Relaxed structures from a DFT study of O3 adsorbed on bare In0.5Ga0.5As(110)

They can include metastable forms and reference structures, such as a clean host or a free molecule. Learned potentials proposed many of the starting structures, and made any amorphous part.

A slab (As30Ga15In15O3), relaxed in r2SCAN+rVV10 with the first 24 atoms held:
63
Lattice="10.1604 0 0 -0.0606 14.3474 0 0 0 26" pbc="T T F"
As 9.29 2.441 5
As 2.495 7.223 5.001
As 5.863 12.005 5.002
As 2.868 0.101 5.187
As 6.235 4.884 5.186
As 9.6 9.665 5.185
In 0.324 0.246 5.726
In 3.692 5.027 5.726
In 7.057 9.808 5.729
Ga 7.025 2.679 5.833
Ga 0.23 7.46 5.834
Ga 3.598 12.243 5.835
As 5.894 1.146 7.337
In 0.028 3.471 7.277
As 9.26 5.927 7.338
In 3.393 8.253 7.279
As 2.467 10.711 7.339
In 6.761 13.036 7.279
Ga 3.418 1.101 7.382
Ga 6.785 5.884 7.382
Ga -0.008 10.668 7.379
As 2.648 3.445 7.492
As 6.013 8.226 7.495
As 9.381 13.01 7.493
As 5.909 4.763 9.432
In 0.065 7.138 9.45
As 9.295 9.577 9.431
As 2.485 14.312 9.421
In 6.843 2.322 9.472
As 9.461 2.253 9.538
Ga 3.422 4.666 9.499
As 2.685 7.039 9.531
Ga 6.81 9.488 9.48
In 3.451 11.868 9.483
Ga 0.013 14.228 9.504
As 6.078 11.863 9.566
As 6.001 0.958 11.547
As 2.501 3.483 11.479
As 5.91 8.307 11.472
As 9.369 13.127 11.546
Ga 0.01 3.506 11.557
As 9.432 5.868 11.578
Ga 3.448 8.229 11.577
As 2.663 10.56 11.614
In 3.365 0.992 11.71
In 6.81 5.856 11.66
In 0.035 10.65 11.687
Ga 6.911 13.009 11.662
Ga 0.335 7.406 13.115
Ga 3.795 12.066 13.132
Ga 6.599 2.547 13.199
In 3.609 5.044 13.216
In 7.085 9.793 13.238
In 0.43 0.103 13.569
O 8.536 0.686 13.603
As 2.675 7.39 13.776
As 6.112 12.118 13.82
As 9.725 3.244 14.024
As 6.095 4.723 13.993
As 9.545 9.447 13.973
As 2.898 14.107 14.031
O 8.184 1.997 14.157
O 0.747 2.057 14.365

A slab (As30Ga15In15O3), relaxed in r2SCAN+rVV10 with the first 24 atoms held:
63
Lattice="10.1604 0 0 -0.0606 14.3474 0 0 0 26" pbc="T T F"
As 9.29 2.441 5
As 2.495 7.223 5.001
As 5.863 12.005 5.002
As 2.868 0.101 5.187
As 6.235 4.884 5.186
As 9.6 9.665 5.185
In 0.324 0.246 5.726
In 3.692 5.027 5.726
In 7.057 9.808 5.729
Ga 7.025 2.679 5.833
Ga 0.23 7.46 5.834
Ga 3.598 12.243 5.835
As 5.894 1.146 7.337
In 0.028 3.471 7.277
As 9.26 5.927 7.338
In 3.393 8.253 7.279
As 2.467 10.711 7.339
In 6.761 13.036 7.279
Ga 3.418 1.101 7.382
Ga 6.785 5.884 7.382
Ga -0.008 10.668 7.379
As 2.648 3.445 7.492
As 6.013 8.226 7.495
As 9.381 13.01 7.493
As 5.923 4.78 9.441
As 9.293 9.575 9.444
As 2.498 14.316 9.434
As 9.461 2.232 9.511
In 6.835 2.33 9.474
Ga 3.447 4.704 9.479
In 0.063 7.13 9.454
As 2.682 7.064 9.534
Ga 6.81 9.459 9.505
As 6.044 11.839 9.546
In 3.412 11.852 9.506
Ga 0.02 14.221 9.495
Ga 0.133 3.605 11.383
As 2.577 3.552 11.491
As 5.885 8.306 11.494
As 9.28 13.026 11.492
As 6.061 1.016 11.619
As 9.44 5.862 11.552
Ga 3.413 8.214 11.628
Ga 6.807 12.996 11.622
In 3.428 1.073 11.669
In 6.828 5.857 11.693
As 2.617 10.571 11.651
In -0.019 10.502 11.795
Ga 3.723 12.124 13.144
Ga 6.878 2.693 13.15
In 0.427 0.079 13.268
In 3.602 5.101 13.325
In 7.048 9.76 13.311
As 9.348 2.457 13.392
Ga 0.214 7.042 13.505
As 2.646 7.429 13.801
As 6.057 12.138 13.802
As 6.104 4.747 14.032
As 2.814 14.226 14.003
As 9.482 9.306 14.055
O 0.563 4.598 14.512
O 9.9 5.734 14.808
O 9.975 3.412 14.851

A slab (As30Ga15In15O3), relaxed in r2SCAN+rVV10 with the first 24 atoms held:
63
Lattice="10.1604 0 0 -0.0606 14.3474 0 0 0 26" pbc="T T F"
As 9.29 2.441 5
As 2.495 7.223 5.001
As 5.863 12.005 5.002
As 2.868 0.101 5.187
As 6.235 4.884 5.186
As 9.6 9.665 5.185
In 0.324 0.246 5.726
In 3.692 5.027 5.726
In 7.057 9.808 5.729
Ga 7.025 2.679 5.833
Ga 0.23 7.46 5.834
Ga 3.598 12.243 5.835
As 5.894 1.146 7.337
In 0.028 3.471 7.277
As 9.26 5.927 7.338
In 3.393 8.253 7.279
As 2.467 10.711 7.339
In 6.761 13.036 7.279
Ga 3.418 1.101 7.382
Ga 6.785 5.884 7.382
Ga -0.008 10.668 7.379
As 2.648 3.445 7.492
As 6.013 8.226 7.495
As 9.381 13.01 7.493
In 0.073 7.131 9.438
As 2.501 14.33 9.439
As 9.455 2.219 9.486
In 6.824 2.357 9.476
Ga 3.492 4.684 9.472
As 5.969 4.837 9.502
As 2.684 7.042 9.528
Ga 6.791 9.475 9.499
As 9.278 9.565 9.473
As 6.035 11.839 9.524
In 3.413 11.87 9.489
Ga 0.019 14.225 9.482
As 9.422 5.661 11.448
Ga 0.094 3.353 11.513
As 2.557 3.51 11.453
As 5.869 8.398 11.522
As 9.254 13.075 11.463
As 6.076 1.034 11.614
Ga 3.428 8.257 11.559
As 2.595 10.582 11.621
Ga 6.791 13.031 11.57
In 3.452 1.053 11.701
In 6.847 5.998 11.835
In 10.111 10.601 11.786
Ga 7.139 2.609 13.114
Ga 0.52 6.838 13.057
Ga 3.668 12.178 13.095
In 0.273 0.252 13.225
In 3.728 4.987 13.228
O 8.136 8.045 13.267
In 6.928 9.863 13.491
As 9.488 2.618 13.743
As 2.71 7.346 13.793
As 5.984 12.278 13.773
As 6.167 4.641 14.015
O 9.427 7.983 13.986
As 2.675 14.212 13.962
As 9.978 9.807 14.424
O 8.43 10.295 14.947

A slab (As30Ga15In15O3), relaxed in r2SCAN+rVV10 with the first 24 atoms held:
63
Lattice="10.1604 0 0 -0.0606 14.3474 0 0 0 26" pbc="T T F"
As 9.29 2.441 5
As 2.495 7.223 5.001
As 5.863 12.005 5.002
As 2.868 0.101 5.187
As 6.235 4.884 5.186
As 9.6 9.665 5.185
In 0.324 0.246 5.726
In 3.692 5.027 5.726
In 7.057 9.808 5.729
Ga 7.025 2.679 5.833
Ga 0.23 7.46 5.834
Ga 3.598 12.243 5.835
As 5.894 1.146 7.337
In 0.028 3.471 7.277
As 9.26 5.927 7.338
In 3.393 8.253 7.279
As 2.467 10.711 7.339
In 6.761 13.036 7.279
Ga 3.418 1.101 7.382
Ga 6.785 5.884 7.382
Ga -0.008 10.668 7.379
As 2.648 3.445 7.492
As 6.013 8.226 7.495
As 9.381 13.01 7.493
As 9.251 9.513 9.386
In 3.463 11.878 9.444
Ga 0.05 14.284 9.432
As 2.523 14.338 9.433
In 6.831 2.25 9.535
As 9.463 2.284 9.537
Ga 3.453 4.699 9.481
As 5.941 4.746 9.454
In 0.069 7.082 9.486
As 2.702 7.067 9.549
Ga 6.783 9.498 9.478
As 6.071 11.872 9.613
As 9.241 13.104 11.32
As 2.507 3.567 11.477
As 5.964 8.405 11.532
As 2.499 10.514 11.468
Ga 0.04 3.47 11.604
As 9.435 5.825 11.647
Ga 3.499 8.243 11.613
In 10.06 10.639 11.609
As 6.012 1.019 11.74
In 3.383 1.119 11.702
In 6.802 5.909 11.686
Ga 6.723 13.026 11.827
O 5.085 12.112 12.796
Ga 3.19 12.299 12.862
Ga 0.39 7.396 13.124
In 0.127 0.217 13.176
Ga 7.101 2.648 13.175
In 3.684 5.054 13.242
In 7.149 9.733 13.495
O 7.613 12.536 13.493
As 9.441 2.595 13.788
As 2.72 7.399 13.795
As 6.144 4.715 13.976
As 9.663 9.477 13.969
As 2.547 14.28 13.969
As 5.447 11.521 14.506
O 6.782 12.705 14.699
